Relaxed structures from a DFT study of CH3CO adsorbed on Ru(10-15)

They can include metastable forms and reference structures, such as a clean host or a free molecule. Learned potentials proposed many of the starting structures, and made any amorphous part.

A slab (C2H3ORu80), relaxed in rev-vdW-DF2 with the first 40 atoms held:
86
Lattice="12.5651 0 0 -1.1695 10.7792 0 0 0 25" pbc="T T F"
Ru 6.883 0.747 6
Ru 6.591 3.442 6
Ru 6.299 6.136 6
Ru 6.006 8.831 6
Ru 0.308 0.034 6.134
Ru 0.016 2.728 6.134
Ru -0.276 5.423 6.134
Ru -0.569 8.118 6.134
Ru 4.544 1.856 6.803
Ru 4.252 4.551 6.803
Ru 3.96 7.246 6.803
Ru 3.667 9.941 6.803
Ru 10.535 1.143 6.937
Ru 10.242 3.838 6.937
Ru 9.95 6.533 6.937
Ru 9.657 9.227 6.937
Ru 2.498 0.271 7.607
Ru 2.205 2.966 7.607
Ru 1.913 5.661 7.607
Ru 1.621 8.355 7.607
Ru 8.196 2.252 7.741
Ru 7.903 4.947 7.741
Ru 7.611 7.642 7.741
Ru 7.318 10.337 7.741
Ru 0.159 1.381 8.411
Ru -0.134 4.075 8.411
Ru -0.426 6.77 8.411
Ru -0.718 9.465 8.411
Ru 6.149 0.667 8.544
Ru 5.857 3.362 8.544
Ru 5.564 6.057 8.544
Ru 5.272 8.752 8.544
Ru 10.385 2.49 9.214
Ru 10.092 5.185 9.214
Ru 9.8 7.88 9.214
Ru 9.508 10.574 9.214
Ru 3.81 1.777 9.348
Ru 3.518 4.471 9.348
Ru 3.225 7.166 9.348
Ru 2.933 9.861 9.348
Ru 8.345 0.904 10.004
Ru 8.057 3.603 10.008
Ru 7.765 6.298 10.009
Ru 7.474 8.991 10.01
Ru 1.767 0.193 10.116
Ru 1.474 2.882 10.118
Ru 1.182 5.584 10.116
Ru 0.891 8.271 10.115
Ru 6.006 2.016 10.795
Ru 5.707 4.711 10.797
Ru 5.418 7.406 10.793
Ru 5.126 10.102 10.796
Ru 11.962 1.286 10.911
Ru 11.688 3.991 10.945
Ru 11.384 6.697 10.94
Ru 11.089 9.381 10.932
Ru 3.922 0.427 11.649
Ru 3.637 3.123 11.646
Ru 3.342 5.819 11.65
Ru 3.05 8.512 11.645
Ru 9.634 2.41 11.729
Ru 9.347 5.108 11.719
Ru 9.044 7.796 11.743
Ru 8.759 10.503 11.739
Ru 1.582 1.529 12.33
Ru 1.323 4.233 12.317
Ru 0.976 6.917 12.33
Ru 0.706 9.617 12.317
Ru 7.552 0.822 12.469
Ru 7.254 3.517 12.472
Ru 6.966 6.212 12.469
Ru 6.671 8.905 12.472
Ru 11.896 2.703 13.139
Ru 11.614 5.332 13.128
Ru 11.295 8.079 13.089
Ru 11.015 10.732 13.083
Ru 5.322 1.941 13.229
Ru 5.033 4.639 13.232
Ru 4.737 7.333 13.229
Ru 4.444 10.028 13.23
C 11.539 3.429 14.956
O 11.44 4.696 15.099
H 11.677 1.566 16.046
C 11.269 2.578 16.164
H 10.176 2.497 16.287
H 11.683 3.056 17.065

A slab (C2H3ORu80), relaxed in rev-vdW-DF2 with the first 40 atoms held:
86
Lattice="12.5651 0 0 -1.1695 10.7792 0 0 0 25" pbc="T T F"
Ru 6.883 0.747 6
Ru 6.591 3.442 6
Ru 6.299 6.136 6
Ru 6.006 8.831 6
Ru 0.308 0.034 6.134
Ru 0.016 2.728 6.134
Ru -0.276 5.423 6.134
Ru -0.569 8.118 6.134
Ru 4.544 1.856 6.803
Ru 4.252 4.551 6.803
Ru 3.96 7.246 6.803
Ru 3.667 9.941 6.803
Ru 10.535 1.143 6.937
Ru 10.242 3.838 6.937
Ru 9.95 6.533 6.937
Ru 9.657 9.227 6.937
Ru 2.498 0.271 7.607
Ru 2.205 2.966 7.607
Ru 1.913 5.661 7.607
Ru 1.621 8.355 7.607
Ru 8.196 2.252 7.741
Ru 7.903 4.947 7.741
Ru 7.611 7.642 7.741
Ru 7.318 10.337 7.741
Ru 0.159 1.381 8.411
Ru -0.134 4.075 8.411
Ru -0.426 6.77 8.411
Ru -0.718 9.465 8.411
Ru 6.149 0.667 8.544
Ru 5.857 3.362 8.544
Ru 5.564 6.057 8.544
Ru 5.272 8.752 8.544
Ru 10.385 2.49 9.214
Ru 10.092 5.185 9.214
Ru 9.8 7.88 9.214
Ru 9.508 10.574 9.214
Ru 3.81 1.777 9.348
Ru 3.518 4.471 9.348
Ru 3.225 7.166 9.348
Ru 2.933 9.861 9.348
Ru 8.362 0.907 10.027
Ru 8.056 3.601 10.009
Ru 7.768 6.302 10.017
Ru 7.47 8.985 10.015
Ru 1.764 0.191 10.116
Ru 1.474 2.883 10.112
Ru 1.182 5.579 10.112
Ru 0.888 8.27 10.12
Ru 6.002 2.013 10.796
Ru 5.704 4.708 10.8
Ru 5.414 7.403 10.794
Ru 5.117 10.104 10.796
Ru 11.975 1.303 10.94
Ru 11.672 3.999 10.937
Ru 11.385 6.692 10.946
Ru 11.095 9.386 10.928
Ru 3.916 0.427 11.647
Ru 3.641 3.132 11.63
Ru 3.338 5.808 11.637
Ru 3.041 8.517 11.643
Ru 9.624 2.425 11.744
Ru 9.335 5.099 11.739
Ru 9.012 7.802 11.847
Ru 8.715 10.493 11.797
Ru 1.586 1.539 12.333
Ru 1.284 4.223 12.321
Ru 1.047 6.896 12.329
Ru 0.712 9.63 12.333
Ru 7.524 0.836 12.473
Ru 7.251 3.516 12.474
Ru 6.94 6.196 12.476
Ru 6.62 8.897 12.472
Ru 11.9 2.681 13.084
Ru 11.626 5.346 13.086
Ru 11.297 8.059 13.076
Ru 11.041 10.729 13.073
Ru 5.302 1.944 13.229
Ru 5.019 4.633 13.237
Ru 4.702 7.325 13.227
Ru 4.417 10.031 13.232
C 9.416 8.575 13.807
O 9.265 9.954 13.843
H 9.005 6.849 15.044
C 8.94 7.944 15.094
H 7.89 8.228 15.287
H 9.546 8.311 15.942

A slab (C2H3ORu80), relaxed in rev-vdW-DF2 with the first 40 atoms held:
86
Lattice="12.5651 0 0 -1.1695 10.7792 0 0 0 25" pbc="T T F"
Ru 6.883 0.747 6
Ru 6.591 3.442 6
Ru 6.299 6.136 6
Ru 6.006 8.831 6
Ru 0.308 0.034 6.134
Ru 0.016 2.728 6.134
Ru -0.276 5.423 6.134
Ru -0.569 8.118 6.134
Ru 4.544 1.856 6.803
Ru 4.252 4.551 6.803
Ru 3.96 7.246 6.803
Ru 3.667 9.941 6.803
Ru 10.535 1.143 6.937
Ru 10.242 3.838 6.937
Ru 9.95 6.533 6.937
Ru 9.657 9.227 6.937
Ru 2.498 0.271 7.607
Ru 2.205 2.966 7.607
Ru 1.913 5.661 7.607
Ru 1.621 8.355 7.607
Ru 8.196 2.252 7.741
Ru 7.903 4.947 7.741
Ru 7.611 7.642 7.741
Ru 7.318 10.337 7.741
Ru 0.159 1.381 8.411
Ru -0.134 4.075 8.411
Ru -0.426 6.77 8.411
Ru -0.718 9.465 8.411
Ru 6.149 0.667 8.544
Ru 5.857 3.362 8.544
Ru 5.564 6.057 8.544
Ru 5.272 8.752 8.544
Ru 10.385 2.49 9.214
Ru 10.092 5.185 9.214
Ru 9.8 7.88 9.214
Ru 9.508 10.574 9.214
Ru 3.81 1.777 9.348
Ru 3.518 4.471 9.348
Ru 3.225 7.166 9.348
Ru 2.933 9.861 9.348
Ru 8.35 0.906 10.01
Ru 8.058 3.602 10.021
Ru 7.759 6.297 10.015
Ru 7.474 8.99 10.007
Ru 1.763 0.19 10.113
Ru 1.477 2.887 10.115
Ru 1.184 5.582 10.115
Ru 0.891 8.276 10.114
Ru 5.992 2.018 10.777
Ru 5.71 4.707 10.778
Ru 5.415 7.402 10.791
Ru 5.124 10.109 10.789
Ru 11.972 1.299 10.935
Ru 11.673 3.993 10.937
Ru 11.383 6.689 10.936
Ru 11.09 9.383 10.936
Ru 3.912 0.425 11.631
Ru 3.643 3.112 11.632
Ru 3.351 5.814 11.649
Ru 9.624 2.409 11.744
Ru 9.326 5.105 11.746
Ru 9.042 7.797 11.742
Ru 3.049 8.505 11.653
Ru 8.745 10.494 11.747
Ru 1.585 1.535 12.319
Ru 1.284 4.227 12.321
Ru 0.992 6.924 12.325
Ru 0.698 9.613 12.327
Ru 7.559 0.818 12.474
Ru 7.275 3.518 12.465
Ru 6.945 6.199 12.473
Ru 6.676 8.911 12.462
Ru 11.889 2.651 13.082
Ru 11.599 5.348 13.08
Ru 11.303 8.042 13.081
Ru 11.009 10.739 13.079
Ru 4.742 7.362 13.227
Ru 4.45 10.022 13.22
Ru 5.319 1.904 13.322
Ru 4.993 4.659 13.278
C 5.212 2.754 15.095
O 5.106 4.023 15.226
H 5.097 0.859 16.144
C 5.161 1.932 16.357
H 6.08 2.125 16.934
H 4.299 2.248 16.967

A slab (C2H3ORu80), relaxed in rev-vdW-DF2 with the first 40 atoms held:
86
Lattice="12.5651 0 0 -1.1695 10.7792 0 0 0 25" pbc="T T F"
Ru 6.883 0.747 6
Ru 6.591 3.442 6
Ru 6.299 6.136 6
Ru 6.006 8.831 6
Ru 0.308 0.034 6.134
Ru 0.016 2.728 6.134
Ru -0.276 5.423 6.134
Ru -0.569 8.118 6.134
Ru 4.544 1.856 6.803
Ru 4.252 4.551 6.803
Ru 3.96 7.246 6.803
Ru 3.667 9.941 6.803
Ru 10.535 1.143 6.937
Ru 10.242 3.838 6.937
Ru 9.95 6.533 6.937
Ru 9.657 9.227 6.937
Ru 2.498 0.271 7.607
Ru 2.205 2.966 7.607
Ru 1.913 5.661 7.607
Ru 1.621 8.355 7.607
Ru 8.196 2.252 7.741
Ru 7.903 4.947 7.741
Ru 7.611 7.642 7.741
Ru 7.318 10.337 7.741
Ru 0.159 1.381 8.411
Ru -0.134 4.075 8.411
Ru -0.426 6.77 8.411
Ru -0.718 9.465 8.411
Ru 6.149 0.667 8.544
Ru 5.857 3.362 8.544
Ru 5.564 6.057 8.544
Ru 5.272 8.752 8.544
Ru 10.385 2.49 9.214
Ru 10.092 5.185 9.214
Ru 9.8 7.88 9.214
Ru 9.508 10.574 9.214
Ru 3.81 1.777 9.348
Ru 3.518 4.471 9.348
Ru 3.225 7.166 9.348
Ru 2.933 9.861 9.348
Ru 8.351 0.906 10.008
Ru 8.055 3.606 10.003
Ru 7.763 6.294 10.009
Ru 7.471 8.99 10.008
Ru 1.774 0.181 10.113
Ru 1.475 2.89 10.114
Ru 1.175 5.579 10.101
Ru 0.893 8.276 10.119
Ru 6.002 2.015 10.795
Ru 5.705 4.711 10.796
Ru 5.415 7.405 10.795
Ru 5.129 10.099 10.792
Ru 11.972 1.306 10.946
Ru 11.686 3.986 10.943
Ru 11.38 6.704 10.918
Ru 11.086 9.383 10.937
Ru 3.93 0.418 11.647
Ru 3.638 3.121 11.644
Ru 3.047 8.505 11.646
Ru 9.612 2.409 11.731
Ru 9.344 5.108 11.736
Ru 3.333 5.807 11.65
Ru 9.044 7.796 11.737
Ru 8.75 10.495 11.743
Ru 1.611 1.489 12.304
Ru 0.984 6.931 12.32
Ru 0.688 9.608 12.327
Ru 1.313 4.226 12.401
Ru 7.551 0.82 12.468
Ru 7.258 3.515 12.469
Ru 6.963 6.212 12.47
Ru 6.672 8.903 12.47
Ru 11.932 2.607 13.14
Ru 11.545 5.347 13.115
Ru 11.297 8.043 13.079
Ru 11.015 10.737 13.08
Ru 5.327 1.94 13.229
Ru 5.025 4.634 13.23
Ru 4.736 7.328 13.231
Ru 4.445 10.023 13.228
C 0.759 3.717 14.328
O -0.39 4.273 14.75
H 2.465 2.599 15.027
C 1.668 3.239 15.428
H 2.133 4.116 15.912
H 1.091 2.691 16.191

A slab (C2H3ORu80), relaxed in rev-vdW-DF2 with the first 40 atoms held:
86
Lattice="12.5651 0 0 -1.1695 10.7792 0 0 0 25" pbc="T T F"
Ru 6.883 0.747 6
Ru 6.591 3.442 6
Ru 6.299 6.136 6
Ru 6.006 8.831 6
Ru 0.308 0.034 6.134
Ru 0.016 2.728 6.134
Ru -0.276 5.423 6.134
Ru -0.569 8.118 6.134
Ru 4.544 1.856 6.803
Ru 4.252 4.551 6.803
Ru 3.96 7.246 6.803
Ru 3.667 9.941 6.803
Ru 10.535 1.143 6.937
Ru 10.242 3.838 6.937
Ru 9.95 6.533 6.937
Ru 9.657 9.227 6.937
Ru 2.498 0.271 7.607
Ru 2.205 2.966 7.607
Ru 1.913 5.661 7.607
Ru 1.621 8.355 7.607
Ru 8.196 2.252 7.741
Ru 7.903 4.947 7.741
Ru 7.611 7.642 7.741
Ru 7.318 10.337 7.741
Ru 0.159 1.381 8.411
Ru -0.134 4.075 8.411
Ru -0.426 6.77 8.411
Ru -0.718 9.465 8.411
Ru 6.149 0.667 8.544
Ru 5.857 3.362 8.544
Ru 5.564 6.057 8.544
Ru 5.272 8.752 8.544
Ru 10.385 2.49 9.214
Ru 10.092 5.185 9.214
Ru 9.8 7.88 9.214
Ru 9.508 10.574 9.214
Ru 3.81 1.777 9.348
Ru 3.518 4.471 9.348
Ru 3.225 7.166 9.348
Ru 2.933 9.861 9.348
Ru 8.345 0.904 10.004
Ru 8.057 3.603 10.009
Ru 7.765 6.298 10.009
Ru 7.474 8.991 10.01
Ru 1.767 0.193 10.116
Ru 1.474 2.882 10.118
Ru 1.182 5.584 10.116
Ru 0.891 8.27 10.115
Ru 6.006 2.016 10.795
Ru 5.707 4.711 10.797
Ru 5.418 7.406 10.793
Ru 5.126 10.102 10.796
Ru 11.962 1.286 10.91
Ru 11.688 3.99 10.945
Ru 11.384 6.697 10.94
Ru 11.089 9.381 10.931
Ru 3.922 0.427 11.65
Ru 3.636 3.123 11.646
Ru 3.342 5.819 11.65
Ru 3.05 8.512 11.645
Ru 9.634 2.41 11.729
Ru 9.347 5.109 11.719
Ru 9.044 7.796 11.743
Ru 8.759 10.503 11.739
Ru 1.582 1.529 12.33
Ru 1.323 4.233 12.317
Ru 0.976 6.917 12.33
Ru 0.706 9.617 12.316
Ru 7.552 0.822 12.468
Ru 7.255 3.518 12.473
Ru 6.966 6.212 12.468
Ru 6.671 8.905 12.472
Ru 11.896 2.703 13.14
Ru 11.615 5.332 13.128
Ru 11.295 8.079 13.089
Ru 11.015 10.732 13.083
Ru 5.322 1.941 13.229
Ru 5.033 4.639 13.232
Ru 4.737 7.334 13.229
Ru 4.444 10.027 13.23
C 11.552 3.431 14.956
O 11.447 4.699 15.099
H 11.641 1.549 16.018
C 11.302 2.581 16.169
H 10.215 2.568 16.362
H 11.801 3.022 17.047
